Relaxed surfaces of NiCu (P4/mmm)

Miller indices refer to the conventional cell with roughly a = 2.5 Å, c = 3.5 Å. A slab's termination, or an adsorbate's site, needn't be the most stable one. Unless it was free, the lattice is the bulk crystal's, which may come from another functional.

A (101) slab (7 Cu and 7 Ni atoms, net moment 3.1 μB), relaxed in r2SCAN:
14
Lattice="2.4842 0 0 0 4.3169 0 0 0 26.33" pbc="T T F"
Cu 1.242 0.69 7.06
Ni 0 2.835 7.105
Ni 0 1.472 9.087
Cu 1.242 3.635 9.112
Ni 0 0.041 11.133
Cu 1.242 2.195 11.132
Cu 1.242 0.757 13.165
Ni 0 2.916 13.165
Ni 0 1.474 15.197
Cu 1.242 3.636 15.198
Ni 0 0.042 17.243
Cu 1.242 2.197 17.218
Ni 0 2.997 19.225
Cu 1.242 0.824 19.27

A (001) slab (4 Cu and 4 Ni atoms, net moment 1.8 μB), relaxed in r2SCAN with the first 4 atoms held:
8
Lattice="2.4842 0 0 0 2.4842 0 0 0 26.4968" pbc="T T F"
Ni 0 0 10.601
Cu 1.242 1.242 12.366
Ni 0 0 14.131
Cu 1.242 1.242 15.896
Ni 0 0 7.046
Cu 1.242 1.242 8.823
Ni 0 0 17.669
Cu 1.242 1.242 19.379

A (100) slab (12 Cu and 12 Ni atoms, net moment 5.2 μB), relaxed in r2SCAN:
24
Lattice="2.4842 0 0 0 7.061 0 0 0 29.0453" pbc="T T F"
Ni 0 0 7.254
Cu 1.242 1.851 8.299
Cu 1.242 5.21 8.299
Ni 0 0 9.539
Ni 0 3.531 9.567
Cu 1.242 1.757 10.795
Cu 1.242 5.304 10.795
Ni 0 0 12.041
Ni 0 3.531 12.033
Cu 1.242 1.759 13.281
Cu 1.242 5.302 13.281
Ni 0 0 14.538
Ni 0 3.531 14.508
Cu 1.242 1.772 15.764
Cu 1.242 5.289 15.764
Ni 0 0 17.012
Ni 0 3.531 17.004
Cu 1.242 1.774 18.25
Cu 1.242 5.287 18.25
Ni 0 0 19.479
Ni 0 3.531 19.506
Cu 1.242 1.679 20.746
Cu 1.242 5.382 20.746
Ni 0 3.531 21.792

A (110) slab (7 Cu and 7 Ni atoms, net moment 3.3 μB), relaxed in r2SCAN:
14
Lattice="3.5132 0 0 0 3.5305 0 0 0 24.6796" pbc="T T F"
Ni 1.757 0 7.127
Cu 0 1.765 7.075
Ni 0 0 8.791
Cu 1.757 1.765 8.825
Ni 1.757 0 10.588
Cu 0 1.765 10.578
Ni 0 0 12.34
Cu 1.757 1.765 12.34
Ni 1.757 0 14.092
Cu 0 1.765 14.101
Ni 0 0 15.889
Cu 1.757 1.765 15.854
Ni 1.757 0 17.553
Cu 0 1.765 17.604
